Relaxed surfaces of PtP2 (Pa-3)

Miller indices refer to the conventional cell with roughly a = 5.7 Å. A slab's termination, or an adsorbate's site, needn't be the most stable one. Unless it was free, the lattice is the bulk crystal's, which may come from another functional.

A (100) slab (16 P and 8 Pt atoms), relaxed in r2SCAN+rVV10:
24
Lattice="5.6329 0 0 0 5.6329 0 0 0 23.9157" pbc="T T F"
P 2.176 2.103 7.007
P 0.641 4.919 7.007
Pt 0.033 2.809 7.773
Pt 2.783 5.625 7.773
P 5.037 0.581 8.23
P 3.412 3.398 8.23
P 2.206 0.668 9.88
P 0.61 3.485 9.88
Pt 5.624 0.045 10.515
Pt 2.825 2.862 10.515
P 5.016 2.243 11.147
P 3.434 5.059 11.147
P 2.199 2.243 12.769
P 0.617 5.059 12.769
Pt 2.808 0.045 13.401
Pt 0.008 2.862 13.401
P 5.022 0.668 14.036
P 3.427 3.485 14.036
P 2.221 0.581 15.686
P 0.596 3.398 15.686
Pt 2.85 2.809 16.143
Pt 5.599 5.625 16.143
P 4.992 2.103 16.908
P 3.457 4.919 16.908

A (110) slab (24 P and 12 Pt atoms), relaxed in r2SCAN+rVV10:
36
Lattice="5.6329 0 0 0 7.9661 0 0 0 25.9403" pbc="T T F"
P 0.586 1.138 6.969
P 4.97 5.23 7.722
Pt 2.711 1.784 8.027
Pt 2.834 6.057 8.048
P 0.668 7.01 7.96
P 5.001 1.918 8.678
P 2.183 3.945 8.831
Pt 0.018 4.002 9.802
P 3.484 7.103 9.932
Pt 0.015 0.008 10.021
P 2.209 0.853 10.018
P 3.431 3.973 10.69
P 0.625 5.94 11.049
P 0.62 2.905 11.914
Pt 2.824 5.946 11.922
P 5.03 1.134 11.999
Pt 2.833 2.009 11.956
P 5.024 5.965 12.836
P 2.208 0.009 13.104
P 2.214 4.84 13.942
Pt 0.008 0.029 14.018
P 3.436 3.07 14.027
Pt 0.017 3.965 13.984
P 3.441 0.035 14.892
P 0.615 2.001 15.251
P 5.025 5.121 15.923
Pt 2.831 5.966 15.919
P 0.668 6.838 16.009
Pt 2.835 1.972 16.138
P 4.999 2.03 17.109
P 2.184 4.057 17.263
Pt 5.527 4.19 17.914
Pt 0.018 7.884 17.893
P 3.485 6.931 17.98
P 2.154 0.744 18.219
P 3.402 4.836 18.971

A (210) slab (40 P and 20 Pt atoms), relaxed in r2SCAN+rVV10 with the first 24 atoms held:
60
Lattice="5.6329 0 0 0 12.5955 0 0 0 26.6708" pbc="T T F"
Pt 0 1.26 11.167
Pt 2.816 7.557 11.167
P 3.44 0.981 12.003
P 5.01 7.279 12.003
P 3.44 4.202 12.148
P 5.01 10.5 12.148
Pt 0 5.038 12.427
Pt 2.816 11.336 12.427
P 2.193 5.874 12.706
P 0.623 12.172 12.706
P 0.623 2.798 12.85
P 2.193 9.096 12.85
Pt 2.816 2.519 13.686
Pt 0 8.817 13.686
P 5.01 2.24 14.523
P 3.44 8.538 14.523
P 5.01 5.462 14.667
P 3.44 11.759 14.667
Pt 0 0 14.946
Pt 2.816 6.298 14.946
P 2.193 0.836 15.225
P 0.623 7.134 15.225
P 2.193 4.057 15.369
P 0.623 10.355 15.369
P 3.481 1.725 7.068
P 4.968 8.022 7.068
Pt 0.015 2.466 7.462
Pt 2.801 8.764 7.462
P 0.662 0.238 7.642
P 2.163 3.427 7.569
P 2.155 6.536 7.642
P 0.653 9.725 7.569
Pt 2.783 0.102 8.644
Pt 0.033 6.4 8.644
P 3.433 6.038 9.36
P 5.016 12.336 9.36
P 5.014 2.988 9.575
P 3.436 9.286 9.575
Pt 2.817 3.806 9.87
Pt 5.632 10.104 9.87
P 0.632 4.649 10.13
P 2.185 10.947 10.13
P 2.184 1.564 10.324
P 0.632 7.861 10.324
Pt 5.622 3.763 16.241
Pt 2.827 10.061 16.241
P 3.438 3.474 17.11
P 5.011 9.772 17.11
P 5.028 0.617 17.171
P 3.421 6.915 17.171
Pt 2.795 1.241 17.472
Pt 0.022 7.539 17.472
P 0.638 2.133 18.009
P 0.687 5.231 17.963
P 2.178 8.431 18.009
P 2.129 11.528 17.963
Pt 2.941 5.206 18.59
Pt 5.509 11.503 18.59
P 5.023 5.961 19.462
P 3.426 12.259 19.462

A (100) slab (24 P and 12 Pt atoms), relaxed in r2SCAN+rVV10 with the first 16 atoms held:
36
Lattice="5.6329 0 0 0 5.6329 0 0 0 29.5486" pbc="T T F"
P 5.01 2.193 11.173
P 3.44 5.01 11.173
P 2.193 2.193 12.743
P 0.623 5.01 12.743
Pt 2.816 0 13.366
Pt 0 2.816 13.366
P 5.01 0.623 13.989
P 3.44 3.44 13.989
P 2.193 0.623 15.559
P 0.623 3.44 15.559
Pt 0 0 16.183
Pt 2.816 2.816 16.183
P 5.01 2.193 16.806
P 3.44 5.01 16.806
P 2.193 2.193 18.376
P 0.623 5.01 18.376
P 2.175 2.041 7.011
P 0.642 4.857 7.011
Pt 0.039 2.758 7.779
Pt 2.778 5.575 7.779
P 5.029 0.53 8.238
P 3.42 3.346 8.238
P 2.208 0.619 9.879
P 0.609 3.435 9.879
Pt 2.819 2.809 10.513
Pt 5.63 5.625 10.513
Pt 0.003 2.809 19.035
Pt 2.814 5.625 19.035
P 5.024 0.619 19.67
P 3.425 3.435 19.67
P 2.213 0.53 21.311
P 0.604 3.346 21.311
Pt 2.855 2.758 21.769
Pt 5.594 5.575 21.769
P 4.991 2.041 22.537
P 3.458 4.857 22.537
